Relaxed structures from a DFT study of a Ge dangling bond (backed by three Ge) near the interface of GeO2 on Ge(001)

They can include metastable forms and reference structures, such as a clean host or a free molecule. Learned potentials proposed many of the starting structures, and made any amorphous part.

A reaction's end (Ge124H7O64, net moment 1 μB), relaxed in r2SCAN:
195
Lattice="11.3532 0 0 0 11.3532 0 0.4811 -0.3806 28.5721" pbc="T T T"
O 5.022 4.871 0.193
H 4.649 9.006 0.332
O 5.789 0.577 0.574
O 8.671 8.222 0.781
O 3.223 2.811 0.882
H 11.176 5.388 1.014
Ge 3.302 9.156 1.031
Ge 7.233 1.324 1.327
Ge 1.892 7.172 1.334
Ge 9.847 9.461 1.345
Ge 2.002 1.648 1.462
Ge 10.208 4.334 1.546
Ge 4.339 4.008 1.578
Ge 7.508 7.161 1.671
Ge 0.197 8.32 2.724
Ge 3.062 11.087 2.66
Ge 8.657 11.165 2.674
Ge 0.214 2.745 2.799
Ge 2.988 5.567 2.835
Ge 5.966 2.744 2.861
Ge 5.865 8.461 2.906
Ge 8.767 5.579 3.04
Ge 4.523 1.186 4.143
Ge 10.105 1.253 4.114
Ge 4.445 6.973 4.241
Ge 1.549 9.838 4.165
Ge 1.593 4.15 4.264
Ge 7.291 4.154 4.336
Ge 10.227 7 4.327
Ge 7.309 9.851 4.268
Ge 3.068 2.662 5.563
Ge 8.746 2.682 5.634
Ge 3 8.417 5.608
Ge 0.149 11.232 5.609
Ge 0.241 5.553 5.737
Ge 5.844 5.561 5.703
Ge 8.755 8.426 5.669
Ge 5.905 11.237 5.691
Ge 1.605 1.298 7.003
Ge 4.444 9.808 7.048
Ge 7.319 1.308 7.091
Ge 4.438 4.093 7.068
Ge 10.137 4.117 7.076
Ge 1.651 6.992 7.104
Ge 7.298 7.006 7.052
Ge 10.135 9.838 7.107
Ge 3.017 -0.113 8.434
Ge 8.714 -0.108 8.527
Ge 0.22 2.707 8.475
Ge 5.888 2.716 8.491
Ge 3.049 5.542 8.506
Ge 8.703 5.564 8.452
Ge 0.205 8.398 8.5
Ge 5.872 8.402 8.481
Ge 4.429 1.295 9.872
Ge 10.16 1.308 9.922
Ge 1.613 4.126 9.921
Ge 7.298 4.167 9.883
Ge 4.482 6.97 9.915
Ge 10.11 6.97 9.892
Ge 1.638 9.822 9.883
Ge 7.273 9.821 9.926
Ge 0.232 -0.138 11.315
Ge 5.808 -0.121 11.312
Ge 3.051 2.708 11.334
Ge 8.739 2.779 11.286
Ge 5.884 5.542 11.335
Ge 11.528 5.554 11.311
Ge 3.059 8.421 11.304
Ge 8.698 8.385 11.328
Ge 7.231 1.387 12.608
Ge 1.617 6.998 12.673
Ge 10.16 9.8 12.716
Ge 1.66 1.249 12.752
Ge 4.452 4.145 12.769
Ge 10.137 4.155 12.778
Ge 7.271 6.968 12.759
Ge 4.42 9.827 12.805
Ge 8.654 -0.044 13.917
Ge 0.25 2.678 14.115
Ge 2.995 5.595 14.117
Ge 5.879 2.717 14.178
Ge 8.715 5.601 14.194
Ge 0.259 8.376 14.161
Ge 5.819 8.364 14.183
Ge 3.024 -0.126 14.308
Ge 10.095 1.237 15.395
Ge 7.344 9.859 15.352
Ge 1.656 4.114 15.524
Ge 7.289 4.167 15.591
Ge 4.303 7.014 15.647
Ge 10.211 6.961 15.607
Ge 4.549 1.259 15.688
Ge 1.585 9.766 15.76
Ge 9.197 8.946 16.61
Ge 8.973 2.873 16.795
Ge 10.922 10.765 16.759
Ge 3.361 3.032 16.949
Ge 11.383 5.254 16.93
Ge 5.671 5.458 16.914
Ge 6.049 11.121 16.94
O 10.127 4.079 17.339
Ge 2.977 8.383 17.312
O 4.527 4.244 17.547
H 6.932 0.612 17.855
O 6.401 6.452 18.205
O 8.428 8.842 18.218
O 8.481 2.149 18.34
H 0.612 5.596 18.28
O 10.839 0.162 18.382
O 2.542 2.474 18.42
Ge 4.716 9.719 18.425
O 2.122 7.393 18.595
O 10.694 7.48 19.347
O 3.952 11.068 19.288
O 6.766 3.918 19.557
Ge 9.229 8.403 19.706
O 5.533 8.752 19.678
O 1.145 9.705 19.659
Ge 8.268 3.023 19.829
Ge 6.387 7.229 19.778
Ge 0.98 7.972 19.808
Ge 11.135 10.777 19.931
Ge 2.64 2.982 20.089
O 9.657 4.004 20.193
O 3.864 4.21 20.283
O 1.145 3.763 20.508
O 7.986 7.475 20.488
O 9.773 9.842 20.552
Ge 5.529 4.418 20.716
Ge 3.987 0.223 20.947
O 11.621 0.693 20.985
O 5.676 6.141 20.967
O 2.944 1.604 21.109
O 8.049 1.897 21.144
Ge 10.971 3.874 21.338
O 5.629 0.651 21.37
O 1.247 7.569 21.489
O 3.474 10.253 21.956
Ge 6.587 1.908 22.104
O 10.892 5.399 22.142
O 5.891 3.515 22.169
O 10.672 2.685 22.575
O 5.638 8.429 22.599
Ge 11.341 1.075 22.669
Ge 0.413 6.733 22.799
Ge 4.401 9.522 23.238
O 10.257 -0.118 23.286
O 3.386 3.082 23.578
O 10.427 7.574 23.609
O 1.427 1.079 23.657
O 7 1.554 23.743
O 7.675 6.445 23.677
Ge 6.084 7.185 23.775
O 1.688 6.281 23.909
H 3.936 3.754 23.998
O 4.643 6.149 23.977
O 3.229 8.653 24.207
O 5.043 10.847 24.189
O 7.964 10.372 24.543
Ge 6.604 0.111 24.632
Ge 2.14 2.386 24.573
Ge 9.205 6.74 24.586
Ge 3.166 6.943 24.596
Ge 9.559 -0.266 24.894
O 0.917 3.592 24.856
O 9.949 5.23 25.067
O 6.007 8.234 25.194
H 9.487 1.059 25.622
O 10.341 9.815 25.766
O 2.898 1.736 26.015
Ge 11.165 4.342 25.961
O 8.711 7.618 26.029
O 6.524 0.686 26.287
O 3.074 6.647 26.32
O 1.553 10.574 26.267
Ge 7.08 8.009 26.539
O 10.351 3.013 26.785
O 0.537 7.837 26.753
Ge 11.617 9.554 26.912
Ge 2.655 0.344 27.025
O 0.722 5.189 27.189
O 6.394 6.603 27.31
Ge 1.678 6.672 27.431
H 3.15 9.273 27.447
O 4.207 10.885 27.356
O 6.862 9.45 27.515
Ge 5.958 10.974 27.534
O 8.117 4.34 27.717
Ge 9.366 3.206 28.232
O 2.608 9.03 28.212
O 1.807 0.791 28.483
O 8.633 1.623 28.541
Ge 6.97 5.436 28.487
O 10.991 9.93 28.514
